Relaxed crystal structures

KWTe2 (P-1), relaxed in r2SCAN+rVV10:
{"group": "P-1", "cell": {"a": 7.515, "b": 7.669, "c": 8.819, "alpha": 102.35, "beta": 89.46, "gamma": 60.66}, "sites": [["W", "2i", 0.2454, 0.1802, -0.0083], ["W", "2i", 0.1901, 0.8017, 0.0041], ["Te", "2i", 0.8719, 0.0199, 0.2347], ["Te", "2i", 0.389, 0.9621, 0.2017], ["Te", "2i", 0.8886, 0.4885, 0.17], ["Te", "2i", 0.3875, 0.4512, 0.1517], ["K", "2i", -0.0048, 0.2758, 0.5174], ["K", "2i", 0.4768, 0.2864, 0.5152]]}

W2MoTe6 (Cm), relaxed in r2SCAN+rVV10:
{"group": "Cm", "cell": {"a": 6.141, "b": 10.635, "c": 7.421, "beta": 105.99}, "sites": [["Mo", "2a", 0, 0, 0], ["W", "4b", 0, 0.3333, -0.0001], ["Te", "2a", 0.4169, 0, 0.2516], ["Te", "4b", 0.4172, 0.3334, 0.2516], ["Te", "2a", 0.2494, 0, 0.7486], ["Te", "4b", 0.2497, 0.3334, 0.7485]]}

W5Mo2Te14 (Ama2), relaxed in r2SCAN+rVV10:
{"group": "Ama2", "cell": {"a": 14.918, "b": 16.22, "c": 9.363}, "sites": [["Mo", "4b", 0.25, -0.059, 0], ["Mo", "4b", 0.25, 0.7987, 0.2861], ["W", "4b", 0.25, 0.6554, 0.5717], ["W", "4b", 0.25, 0.0124, 0.3568], ["W", "4b", 0.25, 0.8674, 0.6448], ["W", "4b", 0.25, 0.2273, 0.4314], ["W", "4b", 0.25, 0.0842, 0.717], ["Te", "8c", 0.1291, 0.774, 0.4994], ["Te", "8c", 0.1298, 0.6323, 0.7876], ["Te", "8c", 0.131, 0.4876, 0.0728], ["Te", "8c", 0.1288, 0.8454, 0.8587], ["Te", "8c", 0.1292, 0.7029, 0.1452], ["Te", "8c", 0.129, 0.0598, 0.9303], ["Te", "8c", 0.1296, 0.9178, 0.2138]]}

HfW4Te8 (F-43m), relaxed in r2SCAN+rVV10:
{"group": "F-43m", "cell": {"a": 11.086}, "sites": [["Hf", "4a", 0, 0, 0], ["W", "16e", 0.4063, 0.4063, 0.4063], ["Te", "16e", 0.6375, 0.6375, 0.6375], ["Te", "16e", 0.1404, 0.1404, 0.1404]]}

AlW3Te6 (Imm2), relaxed in r2SCAN+rVV10:
{"group": "Imm2", "cell": {"a": 7.806, "b": 23.476, "c": 11.053}, "sites": [["Al", "2a", 0, 0, 0], ["Al", "2b", 0, 0.5, 0.2554], ["Al", "4d", 0, 0.166, 0.2518], ["W", "4d", 0, 0.1046, 0.6494], ["W", "4d", 0, 0.2311, 0.6549], ["W", "8e", 0.1985, 0.1711, 0.8461], ["W", "4d", 0, 0.5697, 0.6594], ["W", "4c", 0.3082, 0, 0.3601], ["Te", "4d", 0, 0.0854, 0.8782], ["Te", "4d", 0, 0.2606, 0.886], ["Te", "8e", 0.2756, 0.1683, 0.613], ["Te", "4d", 0, 0.5916, 0.8953], ["Te", "4c", 0.2483, 0, 0.1314], ["Te", "4d", 0, 0.0749, 0.3924], ["Te", "4d", 0, 0.2568, 0.3898], ["Te", "8e", 0.2757, 0.1685, 0.1141], ["Te", "4d", 0, 0.5937, 0.39], ["Te", "4c", 0.2241, 0, 0.6174]]}

W8Mo5Te26 (Ama2), relaxed in r2SCAN+rVV10:
{"group": "Ama2", "cell": {"a": 14.912, "b": 22.103, "c": 12.763}, "sites": [["Mo", "4b", 0.25, -0.0135, 0], ["Mo", "4b", 0.25, 0.7557, 0.3856], ["Mo", "4b", 0.25, 0.9097, 0.4592], ["Mo", "4b", 0.25, 0.1793, 0.3459], ["Mo", "4b", 0.25, 0.333, 0.422], ["W", "4b", 0.25, 0.8718, 0.1899], ["W", "4b", 0.25, 0.6398, 0.5739], ["W", "4b", 0.25, 0.0258, 0.2683], ["W", "4b", 0.25, 0.7955, 0.652], ["W", "4b", 0.25, 0.0632, 0.5378], ["W", "4b", 0.25, 0.9479, 0.7292], ["W", "4b", 0.25, 0.2175, 0.6126], ["W", "4b", 0.25, 0.1033, 0.8061], ["Te", "8c", 0.129, 0.8206, 0.4986], ["Te", "8c", 0.131, 0.7045, 0.6902], ["Te", "8c", 0.1295, 0.5896, 0.8845], ["Te", "8c", 0.1294, 0.4733, 0.0752], ["Te", "8c", 0.129, 0.8586, 0.7687], ["Te", "8c", 0.1289, 0.7436, 0.9597], ["Te", "8c", 0.1291, 0.6278, 0.1519], ["Te", "8c", 0.1308, 0.013, 0.845], ["Te", "8c", 0.1289, 0.8968, 0.0366], ["Te", "8c", 0.1309, 0.7814, 0.2304], ["Te", "8c", 0.1283, 0.1663, 0.9217], ["Te", "8c", 0.129, 0.0506, 0.1145], ["Te", "8c", 0.1296, 0.9359, 0.3054]]}
